Relaxed crystal structures

GdTe3 (Cmcm), relaxed in r2SCAN+rVV10:
{"group": "Cmcm", "cell": {"a": 4.293, "b": 25.854, "c": 4.368}, "sites": [["Gd", "4c", 0, 0.17, 0.25], ["Te", "4c", 0, 0.2946, 0.25], ["Te", "4c", 0, 0.5725, 0.25], ["Te", "4c", 0, 0.9273, 0.25]]}

LiGdCuTe4 (P4/nmm), relaxed in r2SCAN+rVV10:
{"group": "P4/nmm", "origin": 2, "cell": {"a": 4.295, "c": 19.82}, "sites": [["Li", "2c", 0.25, 0.25, 0.0946], ["Gd", "2c", 0.25, 0.25, 0.605], ["Cu", "2a", 0.75, 0.25, 0], ["Te", "2c", 0.25, 0.25, 0.4418], ["Te", "2c", 0.25, 0.25, 0.9187], ["Te", "4f", 0.75, 0.25, 0.2676]]}
